Relaxed structures: amorphous La40Sr35Zr17Hf8 oxide

A learned potential made each cell by melting and quenching, and DFT then relaxed it at 0 K.

A cell of the glass, with its volume free (Hf3La16O58Sr14Zr7), relaxed in r2SCAN+rVV10:
98
Lattice="11.7239 0 0 0 11.7239 0 0 0 11.7239" pbc="T T T"
Sr 9.853 8.663 0.176
O 7.228 9.109 0.226
O 3.495 2.465 0.328
Sr 6.06 2.625 0.26
Sr 9.817 2.212 0.444
O 1.821 6.917 0.483
Sr 0.642 11.349 0.586
O 0.991 3.482 0.744
La 3.094 5.03 0.896
O 5.923 0.075 0.984
O 10.701 6.557 1.053
O 2.855 11.435 1.269
O 4.925 7.699 1.377
O 7.712 4.22 1.565
O 0.234 9.233 1.609
Sr 3.09 9.164 1.793
O 8.317 0.473 1.946
O 11.606 1.396 2.076
Zr 6.718 8.412 2.095
Hf 0.527 7.274 2.267
O 8.721 8.357 2.546
Sr 3.422 1.541 2.564
O 1.341 5.31 2.75
La 9.187 5.93 2.66
O 5.987 2.327 2.768
Zr 0.51 3.285 2.758
Zr 6.186 4.549 2.93
O 4.204 4.66 2.891
Sr 10.226 11.132 2.915
Zr 6.453 0.285 3.028
O 6.785 6.505 2.977
O 6.354 9.867 3.389
O 10.484 3.938 3.483
O 2.005 7.988 3.534
O 10.997 7.218 3.846
O 1.85 2.656 4.042
O 4.727 0.295 4.132
La 8.64 2.675 4.431
La 3.166 6.294 4.508
O 7.678 0.476 4.731
O 6.563 4.034 4.784
O 10.313 1.162 4.938
O 8.717 5.853 5.034
La 8.651 8.24 5.124
O 10.198 10.127 5.123
Sr 4.773 2.45 5.44
Sr 0.622 8.672 5.519
Sr 10.97 5.439 5.599
Sr 5.469 10.212 5.718
Sr 0.737 1.675 5.933
O 3.9 8.123 5.887
O 1.483 6.263 6.005
Zr 9.183 11.574 6.048
O 6.716 7.58 6.567
O 8.384 2.833 6.703
O 10.363 7.788 6.737
O 7.85 10.134 6.69
La 7.321 5.185 6.789
O 4.592 5.263 6.838
O 5.361 0.644 7.014
O 11.713 3.62 7.137
O 2.915 2.582 7.175
O 1.18 11.417 7.349
Hf 4.795 7.291 7.448
La 1.906 4.834 7.717
O 9.682 0.51 7.931
La 3.327 0.58 8.038
O 9.342 5.469 8.124
La 9.967 3.141 8.513
O 5.11 9.042 8.475
La 6.963 1.281 8.59
Hf 10.41 7.215 8.595
La 7.366 9.01 8.653
O 0.345 6.241 9.005
O 6.288 6.516 8.983
O 3.507 6.658 9.011
O 6.951 3.717 9.057
La 11.458 11.36 9.112
La 4.707 4.253 9.201
O 11.258 8.987 9.457
O 4.844 1.722 9.627
O 8.916 7.491 9.947
O 6.867 10.968 9.88
O 2.242 4.05 10.013
Sr 1.747 8.064 9.989
O 2.065 0.406 10.192
O 11.545 1.868 10.294
La 7.86 5.399 10.472
O 9.685 4.139 10.672
La 5.027 7.658 10.797
O 7.894 1.485 10.898
Zr 1.789 2.366 10.908
O 3.493 9.307 11.043
Sr 0.011 5.23 11.148
La 4.228 11.474 11.161
O 5.209 5.058 11.331
O 9.837 11.081 11.58
Zr 7.805 11.359 11.695

A cell of the glass, with its volume free (Hf3La16O58Sr14Zr7), relaxed in r2SCAN+rVV10:
98
Lattice="11.6715 0 0 0 11.6715 0 0 0 11.6715" pbc="T T T"
O 4.215 2.872 0.206
O 2.431 5.504 0.256
La 8.906 5.979 0.332
O 7.016 4.312 0.374
O 4.4 7.698 0.402
O 7.71 10.186 0.384
O 4.867 10.81 0.369
O 10.835 11.657 0.407
O 6.823 1.328 0.468
O 1.965 11 0.715
O 10.049 8.177 0.947
La 2.211 3.597 1.326
Sr 0.51 6.657 1.436
O 7.057 7.147 1.368
La 11.663 9.901 1.594
Zr 6.465 11.268 1.652
La 5.774 3.037 1.935
Sr 10.367 1.965 1.952
Hf 5.216 7.248 2.101
O 4.881 5.247 2.268
O 10.151 5.549 2.441
La 8.396 8.806 2.438
Sr 3.463 10.665 2.575
O 5.834 9.355 2.696
O 8.226 11.536 2.692
O 5.246 0.73 2.927
O 0.494 3.166 2.959
O 1.691 8.959 3.094
O 3.082 2.726 3.442
O 1.449 5.882 3.58
O 11.651 0.672 3.74
O 10.258 9.569 3.771
Zr 11.052 4.596 3.919
O 4.12 7.326 3.874
O 9.615 3.215 4.185
O 5.744 3.223 4.384
O 7.861 7.474 4.422
Hf 2.146 7.603 4.521
Zr 1.317 2.021 4.614
La 3.82 4.84 4.582
Sr 7.663 5.017 4.627
O 2.81 0.349 4.678
Zr 4.518 1.551 4.71
La 9.341 11.659 4.677
Sr 0.873 10.483 4.909
Sr 5.874 8.689 5.089
O 0.389 7.81 5.53
O 0.607 3.762 5.629
O 10.311 5.684 5.633
La 9.707 8.256 5.678
O 7.882 10.018 5.819
O 3.002 9.011 5.938
O 3.468 2.801 6.052
O 5.429 5.742 6.155
O 2.277 6.111 6.228
O 5.473 0.715 6.308
O 0.671 1.014 6.502
O 10.803 10.246 6.498
O 9.184 0.925 6.824
Sr 9.945 3.195 6.826
O 7.885 4.286 6.83
Zr 0.303 5.83 6.753
Sr 5.795 3.228 7.158
Sr 3.545 11.255 7.315
Sr 1.105 8.965 7.592
La 4.03 6.86 7.687
La 7.279 11.332 7.672
Zr 10.858 0.103 7.833
Sr 2 2.979 7.935
O 11.327 7.196 8.113
O 0.059 4.465 8.417
La 7.573 5.893 8.424
O 5.376 10.584 8.934
O 3.247 5.046 8.958
O 9.269 10.755 9.006
O 11.019 1.789 9.109
O 2.677 8.149 9.103
O 0.474 10.726 9.071
O 2.989 1.026 9.225
O 5.632 6.856 9.333
O 7.121 1.409 9.413
O 6.192 4.098 9.376
O 8.935 4.336 9.629
Sr 1.279 6.209 9.937
O 8.424 7.33 10.085
Sr 10.395 8.673 10.08
Hf 10.824 3.606 10.22
La 4.94 0.838 10.46
Zr 7.547 3.125 10.517
La 1.07 0.652 10.678
Sr 6.399 8.696 10.684
La 4.602 5.245 10.86
La 8.867 0.198 10.974
La 2.951 9.236 11.037
O 11.057 5.352 11.214
O 9.413 2.581 11.408
O 0.613 2.806 11.428
O 0.897 8.447 11.492

A cell of the glass, with its volume free (Hf3La16O58Sr14Zr7), relaxed in r2SCAN+rVV10:
98
Lattice="11.9108 0 0 0 11.9108 0 0 0 11.9108" pbc="T T T"
Zr 1.312 1.293 0.287
O 11.157 5.795 0.263
O 3.594 9.658 0.394
O 0.538 11.22 0.43
O 6.516 4.567 0.606
La 7.494 2.089 0.731
O 8.974 9.615 0.66
O 1.604 7.044 1.085
O 7.328 7.182 1.328
O 2.982 1.286 1.434
La 10.298 11.462 1.368
O 11.633 1.857 1.645
O 9.241 3.719 1.593
Sr 1.583 9.397 1.554
O 6.204 0.501 1.785
Sr 4.936 8.27 2.021
Zr 0.027 6.349 2.061
O 10.546 7.786 2.122
Zr 8.494 8.65 2.372
O 9.097 1.22 2.616
La 7.819 5.268 2.687
O 11.799 4.488 3.044
Sr 1.718 2.623 3.118
Hf 10.34 2.789 3.112
O 6.774 9.555 3.074
O 3.179 9.717 3.225
Sr 4.217 11.874 3.248
O 9.545 10.124 3.395
La 7.618 11.741 3.687
O 0.72 7.197 3.947
O 6.058 4.81 4.011
O 8.486 7.241 3.965
O 4.586 7.33 4.239
O 3.034 4.247 4.372
O 9.168 3.693 4.486
O 2.53 0.958 4.56
O 11.474 1.929 4.624
La 2.639 8.42 4.912
Hf 4.463 5.456 5.046
La 10.532 8.131 4.959
O 5.904 0.788 5.074
La 0.961 5.114 5.264
Sr 6.601 8.543 5.381
La 1.019 0.008 5.89
O 8.726 0.166 5.88
Sr 7.392 4.513 5.994
Sr 4.023 2.156 6.06
O 2.887 6.336 6.295
O 11.618 9.809 6.288
La 10.013 2.357 6.466
O 2.647 10.083 6.491
O 4.963 4.25 6.627
O 11.682 6.643 6.561
O 8.83 8.485 6.703
O 6.107 6.672 6.826
Zr 6.891 0.482 6.877
O 6.153 10.497 6.948
O 7.733 2.475 7.123
O 0.071 3.89 7.054
La 9.677 10.535 7.421
O 2.243 0.954 7.532
O 9.166 5.136 7.761
Sr 1.264 8.241 7.93
O 10.917 0.779 8.008
O 5.326 1.236 7.972
La 4.023 11.1 8.061
Zr 11.083 5.464 8.151
La 7.862 7.002 8.239
La 4.292 5.74 8.344
O 8.068 0.189 8.753
La 1.436 2.618 9.063
La 6.708 2.902 9.176
O 11.5 7.09 9.331
O 2.912 7.226 9.472
O 2.482 9.845 9.465
O 3.171 4.106 9.568
O 6.392 5.355 9.584
O 11.785 4.323 9.67
Hf 9.678 0.846 9.846
O 10.144 10.572 9.784
Sr 0.623 11.206 9.8
O 5.254 10.014 9.985
O 8.867 2.673 10.259
O 2.433 0.913 10.544
O 7.961 7.597 10.464
O 11.542 1.438 10.648
Zr 3.823 8.765 10.568
Sr 7.684 10.256 10.636
Sr 1.437 5.824 10.854
O 5.746 2.012 11.065
Sr 10.248 7.906 11.298
Zr 6.631 6.291 11.456
O 4.888 7.167 11.55
Sr 4.498 0.037 11.714
O 8.85 0.373 11.657
La 10.807 3.579 11.68
Sr 4.006 3.497 11.796
O 1.461 3.345 11.895

A cell of the glass, with its volume free (Hf4La16O58Sr14Zr6), relaxed in r2SCAN+rVV10:
98
Lattice="11.7272 0 0 0 11.7272 0 0 0 11.7272" pbc="T T T"
Sr 6.123 11.158 0.104
O 1.399 10.18 0.31
Zr 2.74 0.173 0.503
La 7.895 8.001 0.697
Sr 3.459 5.432 0.751
La 11.033 11.42 1.108
O 1.403 4.32 1.359
O 6.509 6.247 1.402
O 9.766 6.853 1.52
O 3.792 10.507 1.565
Zr 11.406 5.422 1.657
O 8.882 0.473 1.804
O 3.694 7.54 1.77
O 3.216 1.581 1.852
O 7.952 3.075 1.919
La 5.367 2.596 2.044
O 6.077 0.327 2.297
O 11.228 1.664 2.292
O 0.56 7.182 2.281
Sr 1.958 9.271 2.657
O 10.381 4.184 2.843
O 11.418 10.177 2.848
O 7.686 9.235 2.889
O 3.889 4.411 3.018
Sr 8.071 5.263 2.993
Zr 9.418 2.21 3.15
Zr 7.64 11.251 3.181
La 1.57 2.725 3.336
Sr 5.49 7.738 3.336
Sr 10.188 8.192 3.612
Sr 2.433 6.436 3.716
Sr 4.231 11.369 4.086
O 5.472 2.425 4.277
O 8.865 0.68 4.416
O 3.552 8.848 4.405
O 1.941 0.639 4.548
O 0.798 4.904 4.504
O 6.198 5.643 4.598
O 8.599 3.472 4.778
O 9.483 6.154 4.894
Sr 11.308 11.531 4.9
O 11.11 2.411 5.018
Zr 4.654 4.281 4.961
Zr 10.636 4.474 5.019
O 6.551 11.269 4.958
O 2.855 3.061 5.489
O 10.039 9.493 5.65
O 3.534 5.794 5.804
La 7.056 1.799 5.906
La 7.682 5.127 6.437
La 7.984 10.036 6.427
Hf 2.393 1.257 6.466
O 5.704 3.775 6.671
Sr 3.67 8.234 6.657
O 3.757 11.657 6.764
La 1.729 4.719 6.868
O 11.007 4.529 7.007
O 0.685 0.424 7.168
O 1.394 7.116 7.26
O 5.99 8.943 7.314
O 8.573 0.418 7.409
La 10.679 2.031 7.515
Sr 10.688 7.999 7.468
O 8.503 3.103 7.747
O 8.697 6.527 7.862
O 2.443 2.55 8.169
O 6.02 1.604 8.406
O 8.68 9.239 8.524
Sr 5.171 11.021 8.554
La 4.66 3.542 8.818
La 6.889 7.624 9.026
Hf 7.893 1.559 9.088
O 2.954 8.728 9.145
O 2.534 5.189 9.245
O 5.926 5.46 9.249
Hf 1.801 7.044 9.237
Sr 1.443 11.099 9.296
O 11.287 3.167 9.444
La 9.877 5.125 9.364
O 11.521 6.909 9.575
O 11.259 9.776 9.587
O 9.863 0.811 9.808
Hf 9.386 10.564 9.799
O 7.428 11.455 9.939
O 8.087 3.039 10.451
La 1.344 3.409 10.655
O 8.281 6.487 10.691
O 3.885 11.498 10.656
O 6.04 8.844 11.041
O 1.116 1.149 11.348
La 6.819 4.752 11.337
O 1.905 7.225 11.281
O 4.742 3.588 11.361
La 11.493 8.208 11.531
O 10.939 4.756 11.558
La 3.693 8.794 11.56
O 9.461 9.78 11.646
Sr 9.952 2.471 11.68

A cell of the glass, with its volume free (Hf3La16O58Sr14Zr7), relaxed in r2SCAN+rVV10:
98
Lattice="11.7404 0 0 0 11.7404 0 0 0 11.7404" pbc="T T T"
O 0.852 2.633 0.147
Sr 8.328 11.584 0.135
O 11.371 6.735 0.194
O 0.987 9.862 0.226
Zr 11.094 8.691 0.432
O 6.423 3.99 0.569
O 8.988 9.177 0.573
O 8.114 6.311 0.735
La 4.994 5.871 1.025
O 2.91 7.392 1.015
O 6.613 1.272 1.148
O 9.361 3.607 1.141
Zr 3.296 9.368 1.221
O 10.263 0.943 1.329
O 3.205 11.577 1.739
La 2.83 2.634 1.867
O 5.144 9.418 1.956
Sr 10.028 5.997 2.146
O 3.046 4.871 2.229
O 11.171 8.406 2.428
Sr 7.218 8.261 2.704
Sr 6.92 3.101 2.819
La 5.555 11.569 2.781
O 6.049 5.487 3.137
Sr 10.03 10.798 3.051
La 10.764 2.626 3.181
O 2.497 9.207 3.215
La 1.408 7.165 3.287
O 1.231 1.919 3.404
O 7.591 10.497 3.413
O 4.394 2.462 3.579
O 11.644 4.881 3.621
La 2.143 11.462 3.935
O 8.809 6.776 3.985
O 9.468 1.085 4.259
O 8.556 4.008 4.357
La 4.117 4.866 4.49
O 0.102 10.757 4.635
Hf 7.259 5.827 4.816
O 4.559 11.132 4.791
O 6.855 1.505 4.881
O 3.05 6.827 4.955
O 6.272 7.587 5.051
O 0.288 7.198 5.483
Zr 8.644 2.34 5.622
La 10.38 5.488 5.583
La 4.258 8.827 5.587
Sr 1.224 3.043 5.746
O 6.011 4.367 5.732
O 10.597 3.015 5.83
La 7.407 10.996 5.773
O 2.473 0.934 6.033
La 4.801 1.821 5.978
La 11.457 9.309 6.18
O 3.076 4.245 6.604
O 8.19 5.986 6.653
O 9.144 9.493 6.718
O 5.861 9.61 7.042
La 1.939 6.378 7.105
O 2.248 8.846 7.212
O 8.693 0.752 7.267
O 6.04 0.461 7.399
O 8.147 3.224 7.47
O 11.674 5.16 7.545
La 7.376 8.019 7.524
Hf 1.624 0.405 7.728
O 5.317 6.829 7.969
O 0.183 10.823 8.05
La 6.458 4.829 8.059
O 1.088 2.173 8.27
Sr 10.521 2.931 8.322
O 5.365 2.75 8.353
Zr 7.218 1.655 8.482
Sr 9.642 10.712 8.864
O 2.909 11.691 9.064
Sr 3.196 3.309 9.208
Sr 5.225 10.674 9.187
Sr 10.818 6.345 9.521
O 1.651 6.919 9.474
La 1.465 9.24 9.536
O 7.599 9.339 9.631
O 8.182 6.257 9.819
Sr 4.146 7.351 9.919
O 10.866 8.785 10.014
O 7.345 3.249 10.069
O 6.69 0.652 10.217
O 9.877 1.152 10.224
O 10.137 4.116 10.459
O 3.928 5.113 10.761
O 3.519 9.652 10.884
Zr 7.812 7.901 11.047
Hf 5.935 2.266 11.319
Zr 8.292 4.62 11.329
Sr 2.162 0.328 11.35
O 3.975 2.087 11.375
O 5.949 7.693 11.508
Zr 10.615 2.362 11.638
Sr 1.701 5.54 11.691

A cell of the glass, with its volume free (Hf3La16O58Sr14Zr7), relaxed in r2SCAN+rVV10:
98
Lattice="11.7587 0 0 0 11.7587 0 0 0 11.7587" pbc="T T T"
O 7.038 10.882 0.004
Zr 7.157 4.178 0.119
Sr 1.544 4.489 0.122
O 4.305 11.711 0.097
O 6.233 7.722 0.155
Sr 9.161 0.736 0.492
O 3.485 8.506 0.521
Zr 4.535 6.739 1.044
O 0.337 11.517 0.978
O 2.105 2.203 1.17
O 5.8 5.078 1.379
La 10.073 6.019 1.363
La 7.497 9.163 1.73
La 2.572 11.468 1.662
O 6.704 1.48 1.825
O 8.378 4.373 1.846
O 9.548 10.273 1.836
O 3.134 5.512 1.966
La 4.244 3.224 2.113
O 0.211 4.893 2.178
La 0.103 2.5 2.377
O 9.968 1.193 2.666
O 8.678 7.377 2.796
O 5.495 7.486 2.751
O 4.092 0.972 2.91
Zr 10.841 11.104 3.194
O 6.417 10.456 3.444
La 8.384 2.785 3.514
Hf 6.014 0.62 3.632
La 6.862 5.847 3.59
O 0.042 9.208 3.563
O 0.694 0.607 3.721
La 1.763 5.49 3.779
O 2.773 10.339 3.789
O 6.018 3.529 3.898
O 2.887 3.443 4.167
Sr 4.698 9.012 4.37
O 10.419 3.379 4.476
O 7.684 1.023 4.684
La 2.695 0.831 4.92
Sr 10.022 8.02 4.939
O 11.632 6.227 5.039
O 2.593 7.606 4.956
Zr 1.485 9.243 4.952
O 10.205 10.949 5.063
O 5.026 0.957 5.376
O 8.793 5.72 5.408
O 5.771 5.903 5.831
La 4.674 3.5 5.879
Sr 7.838 10.627 5.851
Sr 10.448 1.558 6.033
Zr 10.585 4.773 5.979
O 0.566 3.628 6.33
O 2.271 10.62 6.447
O 5.636 9.706 6.487
O 0.496 8.695 6.781
Sr 1.625 6.282 6.941
O 3.117 1.781 7.079
La 7.486 5.216 7.267
O 9.267 3.561 7.367
O 9.27 9.089 7.399
Sr 5.087 7.722 7.477
O 8.717 0.306 7.59
O 3.134 4.493 7.59
Sr 4.691 11.681 7.596
Zr 1.668 2.868 7.81
O 6.045 3.352 7.815
O 11.216 5.704 7.835
Sr 10.851 10.946 7.873
O 0.278 1.356 8.175
Hf 1.987 9.514 8.155
O 2.813 7.76 8.402
La 7.782 2 8.639
La 10.487 7.727 8.663
O 8.597 6.425 8.79
O 3.402 10.399 9.216
O 6.395 8.409 9.323
Sr 8.018 10.337 9.434
O 0.534 9.399 9.537
O 6.181 0.464 9.553
La 4.348 4.155 9.642
O 1.871 3.157 9.816
Sr 10.337 4.503 9.816
O 6.409 5.231 10.155
O 10.23 11.493 10.273
Hf 7.498 7.07 10.395
La 0.527 1.181 10.668
Sr 1.919 7.526 10.716
O 8.984 8.389 10.832
La 4.925 9.649 10.828
O 7.832 2.413 11.018
O 3.574 5.838 11.049
O 11.606 6.306 11.154
O 8.656 5.515 11.347
O 5.233 2.92 11.519
Zr 5.986 0.965 11.58
O 11.109 2.761 11.658
Sr 10.932 9.655 11.668
